Relaxed structures from a DFT study of Cr(CO)6 adsorbed on Si0.5Ge0.5(100)-(2×1), with one H on each dimer atom

They can include metastable forms and reference structures, such as a clean host or a free molecule. Learned potentials proposed many of the starting structures, and made any amorphous part.

A slab (C6CrGe28H24O6Si28), relaxed in r2SCAN+rVV10 with the first 32 atoms held:
93
Lattice="11.0667 0 0 0 11.0667 0 0 0 32" pbc="T T F"
H 3.598 0.842 5.015
H 9.121 0.841 5.006
H 4.704 1.916 5.021
H 10.257 1.954 5.036
H 0.807 3.582 5.037
H 6.372 3.599 5.017
H 1.93 4.685 5.029
H 7.483 4.721 5.046
H 9.133 6.326 5.044
H 3.584 6.371 5
H 4.724 7.489 5.036
H 10.237 7.505 5.044
H 0.831 9.102 5.049
H 6.342 9.119 5.042
H 1.928 10.234 5.017
H 7.467 10.225 5.018
Ge 2.767 0 5.959
Ge 8.3 0 5.959
Si 0 2.767 5.959
Ge 5.533 2.767 5.959
Ge 2.767 5.533 5.959
Si 8.3 5.533 5.959
Si 0 8.3 5.959
Si 5.533 8.3 5.959
Si 1.383 1.383 7.343
Ge 6.917 1.383 7.343
Si 4.15 4.15 7.343
Ge 9.683 4.15 7.343
Si 1.383 6.917 7.343
Si 6.917 6.917 7.343
Ge 4.15 9.683 7.343
Ge 9.683 9.683 7.343
Si 2.725 2.806 8.674
Si 0.05 5.512 8.702
Ge 5.533 5.534 8.721
Ge 2.754 8.278 8.742
Si 8.258 8.303 8.688
Si 5.55 11.046 8.714
Ge 11.065 0.045 8.761
Ge 8.332 2.741 8.787
Ge 4.118 1.383 9.983
Ge 9.665 6.9 9.985
Si 1.368 4.128 10.134
Si 6.934 4.165 10.06
Si 1.397 9.701 10.057
Si 9.715 1.398 10.229
Ge 4.163 6.92 10.223
Ge 6.905 9.665 10.169
Ge 5.534 2.775 11.361
Si 8.28 5.546 11.358
Ge 11.053 8.323 11.361
Si 2.771 11.057 11.357
Si 0.037 2.765 11.578
Ge 2.729 5.493 11.615
Si 5.537 8.306 11.644
Ge 8.339 11.057 11.634
Si 1.458 1.289 12.82
Ge 9.634 4.238 12.849
Si 6.992 6.842 12.847
Si 4.085 9.778 12.843
Ge 6.827 1.436 12.928
Ge 4.222 4.073 12.944
Ge 1.283 6.982 12.926
Si 9.779 9.607 12.908
Si 4.993 0.464 14.113
Ge 3.257 2.178 14.144
Si 6.073 5.065 14.092
Si 10.522 6.05 14.134
Ge 8.803 7.782 14.122
Ge 2.255 8.883 14.106
Si 0.504 10.596 14.067
Ge 7.782 3.317 14.154
H 5.343 0.074 15.509
H 5.732 5.466 15.487
H 10.845 5.655 15.535
H 0.166 10.999 15.464
H 2.833 2.507 15.583
H 8.18 2.983 15.601
H 8.4 8.151 15.556
H 2.642 8.548 15.555
O 2.66 5.437 15.945
O 5.617 8.393 16.119
C 3.193 5.953 16.815
C 5.052 7.811 16.925
C 5.436 5.479 18.229
Cr 4.098 6.824 18.231
O 6.239 4.668 18.25
C 2.755 8.161 18.302
O 1.944 8.963 18.369
C 3.119 5.811 19.5
C 5.035 7.722 19.614
O 2.527 5.198 20.259
O 5.604 8.265 20.442

A slab (C6CrGe28H24O6Si28), relaxed in r2SCAN+rVV10 with the first 32 atoms held:
93
Lattice="11.0667 0 0 0 11.0667 0 0 0 32" pbc="T T F"
H 3.598 0.842 5.015
H 9.121 0.841 5.006
H 4.704 1.916 5.021
H 10.257 1.954 5.036
H 0.807 3.582 5.037
H 6.372 3.599 5.017
H 1.93 4.685 5.029
H 7.483 4.721 5.046
H 9.133 6.326 5.044
H 3.584 6.371 5
H 4.724 7.489 5.036
H 10.237 7.505 5.044
H 0.831 9.102 5.049
H 6.342 9.119 5.042
H 1.928 10.234 5.017
H 7.467 10.225 5.018
Ge 2.767 0 5.959
Ge 8.3 0 5.959
Si 0 2.767 5.959
Ge 5.533 2.767 5.959
Ge 2.767 5.533 5.959
Si 8.3 5.533 5.959
Si 0 8.3 5.959
Si 5.533 8.3 5.959
Si 1.383 1.383 7.343
Ge 6.917 1.383 7.343
Si 4.15 4.15 7.343
Ge 9.683 4.15 7.343
Si 1.383 6.917 7.343
Si 6.917 6.917 7.343
Ge 4.15 9.683 7.343
Ge 9.683 9.683 7.343
Si 2.724 2.806 8.674
Si 0.05 5.512 8.703
Ge 5.534 5.533 8.721
Ge 2.753 8.279 8.743
Si 8.258 8.303 8.688
Si 5.549 11.046 8.714
Ge 11.064 0.046 8.761
Ge 8.333 2.74 8.787
Ge 4.116 1.383 9.984
Ge 9.664 6.9 9.985
Si 1.366 4.126 10.135
Si 6.935 4.162 10.06
Si 1.394 9.703 10.058
Si 9.716 1.399 10.232
Ge 4.162 6.919 10.221
Ge 6.907 9.667 10.169
Ge 5.535 2.772 11.361
Si 8.281 5.543 11.357
Ge 11.05 8.325 11.362
Si 2.767 11.058 11.359
Si 0.037 2.764 11.585
Ge 2.727 5.49 11.612
Si 5.538 8.306 11.639
Ge 8.342 11.058 11.636
Si 1.46 1.29 12.831
Si 6.989 6.84 12.841
Si 4.083 9.774 12.835
Ge 6.826 1.432 12.929
Ge 4.223 4.074 12.941
Ge 9.636 4.241 12.854
Ge 1.284 6.984 12.922
Si 9.777 9.605 12.914
Si 4.995 0.454 14.11
Ge 3.267 2.176 14.147
Ge 7.765 3.33 14.136
Si 6.058 5.081 14.106
Si 10.522 6.056 14.135
Ge 8.796 7.781 14.122
Ge 2.271 8.868 14.119
Si 0.517 10.579 14.06
H 5.332 0.041 15.503
H 5.721 5.483 15.503
H 10.861 5.68 15.537
H 0.179 10.975 15.458
H 2.868 2.517 15.59
H 8.161 2.993 15.581
H 8.372 8.134 15.554
H 2.663 8.532 15.567
O 0.082 2.869 15.951
O 8.185 10.993 16.132
C 10.622 2.349 16.823
C 8.756 0.5 16.939
Cr 9.731 1.47 18.243
C 11.062 0.12 18.276
C 8.398 2.819 18.284
O 7.598 3.632 18.339
O 0.797 10.374 18.316
C 10.738 2.466 19.502
C 8.81 0.569 19.635
O 0.28 3.073 20.253
O 8.251 0.029 20.47

A slab (C6CrGe28H24O6Si28), relaxed in r2SCAN+rVV10 with the first 32 atoms held:
93
Lattice="11.0667 0 0 0 11.0667 0 0 0 32" pbc="T T F"
H 3.598 0.842 5.015
H 9.121 0.841 5.006
H 4.704 1.916 5.021
H 10.257 1.954 5.036
H 0.807 3.582 5.037
H 6.372 3.599 5.017
H 1.93 4.685 5.029
H 7.483 4.721 5.046
H 9.133 6.326 5.044
H 3.584 6.371 5
H 4.724 7.489 5.036
H 10.237 7.505 5.044
H 0.831 9.102 5.049
H 6.342 9.119 5.042
H 1.928 10.234 5.017
H 7.467 10.225 5.018
Ge 2.767 0 5.959
Ge 8.3 0 5.959
Si 0 2.767 5.959
Ge 5.533 2.767 5.959
Ge 2.767 5.533 5.959
Si 8.3 5.533 5.959
Si 0 8.3 5.959
Si 5.533 8.3 5.959
Si 1.383 1.383 7.343
Ge 6.917 1.383 7.343
Si 4.15 4.15 7.343
Ge 9.683 4.15 7.343
Si 1.383 6.917 7.343
Si 6.917 6.917 7.343
Ge 4.15 9.683 7.343
Ge 9.683 9.683 7.343
Si 2.724 2.806 8.675
Si 0.051 5.511 8.703
Ge 5.534 5.533 8.719
Ge 2.754 8.277 8.741
Si 8.259 8.302 8.689
Si 5.55 11.046 8.715
Ge 11.065 0.045 8.759
Ge 8.334 2.74 8.786
Ge 4.117 1.383 9.985
Ge 9.666 6.897 9.986
Si 1.366 4.125 10.136
Si 6.934 4.162 10.057
Si 1.396 9.7 10.053
Si 9.717 1.398 10.229
Ge 4.163 6.917 10.219
Ge 6.907 9.666 10.169
Ge 5.537 2.775 11.361
Si 8.28 5.54 11.356
Ge 11.055 8.322 11.36
Si 2.767 11.054 11.355
Si 0.037 2.761 11.584
Ge 2.73 5.489 11.612
Si 5.538 8.303 11.637
Ge 8.344 11.058 11.634
Si 1.455 1.28 12.824
Si 6.989 6.837 12.84
Si 4.082 9.769 12.833
Ge 6.832 1.437 12.928
Ge 4.229 4.078 12.944
Ge 9.628 4.231 12.854
Ge 1.291 6.985 12.922
Si 9.784 9.607 12.908
Si 5.002 0.448 14.103
Ge 3.271 2.166 14.121
Si 6.066 5.077 14.111
Si 10.518 6.058 14.113
Ge 8.794 7.786 14.115
Ge 2.27 8.87 14.121
Si 0.514 10.579 14.073
Ge 7.769 3.324 14.161
H 5.345 0.042 15.498
H 5.736 5.489 15.506
H 10.855 5.669 15.511
H 8.378 8.147 15.549
H 0.174 10.966 15.473
H 2.856 2.496 15.56
H 8.15 2.986 15.61
H 2.667 8.538 15.568
O 10.933 2.664 15.969
O 2.844 5.566 15.996
C 0.414 3.197 16.82
C 2.296 5.019 16.838
Cr 1.348 4.101 18.196
C 0.04 5.474 18.233
O 3.451 1.913 18.325
C 2.661 2.734 18.253
O 10.322 6.302 18.283
C 0.351 3.155 19.502
C 2.318 5.032 19.533
O 10.809 2.577 20.276
O 2.906 5.596 20.333

A slab (C6CrGe28H24O6Si28), relaxed in r2SCAN+rVV10 with the first 32 atoms held:
93
Lattice="11.0667 0 0 0 11.0667 0 0 0 32" pbc="T T F"
H 3.598 0.842 5.015
H 9.121 0.841 5.006
H 4.704 1.916 5.021
H 10.257 1.954 5.036
H 0.807 3.582 5.037
H 6.372 3.599 5.017
H 1.93 4.685 5.029
H 7.483 4.721 5.046
H 9.133 6.326 5.044
H 3.584 6.371 5
H 4.724 7.489 5.036
H 10.237 7.505 5.044
H 0.831 9.102 5.049
H 6.342 9.119 5.042
H 1.928 10.234 5.017
H 7.467 10.225 5.018
Ge 2.767 0 5.959
Ge 8.3 0 5.959
Si 0 2.767 5.959
Ge 5.533 2.767 5.959
Ge 2.767 5.533 5.959
Si 8.3 5.533 5.959
Si 0 8.3 5.959
Si 5.533 8.3 5.959
Si 1.383 1.383 7.343
Ge 6.917 1.383 7.343
Si 4.15 4.15 7.343
Ge 9.683 4.15 7.343
Si 1.383 6.917 7.343
Si 6.917 6.917 7.343
Ge 4.15 9.683 7.343
Ge 9.683 9.683 7.343
Si 2.724 2.806 8.674
Si 0.05 5.512 8.702
Ge 5.534 5.533 8.721
Ge 2.753 8.279 8.742
Si 8.258 8.303 8.688
Si 5.55 11.046 8.714
Ge 11.064 0.046 8.761
Ge 8.333 2.74 8.787
Ge 4.119 1.384 9.983
Ge 9.665 6.9 9.985
Si 1.367 4.127 10.134
Si 6.935 4.163 10.06
Si 1.395 9.703 10.057
Si 9.715 1.398 10.231
Ge 4.164 6.92 10.221
Ge 6.908 9.668 10.17
Ge 5.536 2.774 11.362
Si 8.282 5.544 11.357
Ge 11.051 8.326 11.362
Si 2.77 11.059 11.355
Si 0.037 2.764 11.581
Ge 2.729 5.492 11.612
Si 5.54 8.307 11.64
Ge 8.341 11.059 11.64
Si 1.462 1.292 12.822
Si 6.991 6.84 12.842
Si 4.084 9.776 12.835
Ge 6.826 1.435 12.933
Ge 4.224 4.076 12.942
Ge 9.637 4.24 12.853
Ge 1.286 6.985 12.922
Si 9.778 9.605 12.916
Si 4.991 0.458 14.111
Ge 3.262 2.179 14.145
Ge 7.768 3.333 14.142
Si 6.059 5.082 14.107
Si 10.527 6.052 14.135
Ge 8.801 7.777 14.122
Ge 2.272 8.87 14.12
Si 0.52 10.583 14.054
H 0.186 10.995 15.448
H 5.326 0.046 15.505
H 5.721 5.487 15.504
H 10.866 5.672 15.536
H 2.854 2.519 15.586
H 8.169 3.003 15.589
H 8.378 8.126 15.556
H 2.662 8.537 15.568
O 8.219 11.001 15.845
O 0.096 2.893 16.276
C 8.729 0.405 16.754
C 10.578 2.262 17.029
Cr 9.586 1.196 18.242
O 0.684 10.13 18.201
C 10.938 10.931 18.204
C 8.242 2.529 18.342
O 7.433 3.332 18.424
C 8.565 0.103 19.408
C 10.459 2.004 19.719
O 7.944 10.508 20.1
O 10.983 2.49 20.61
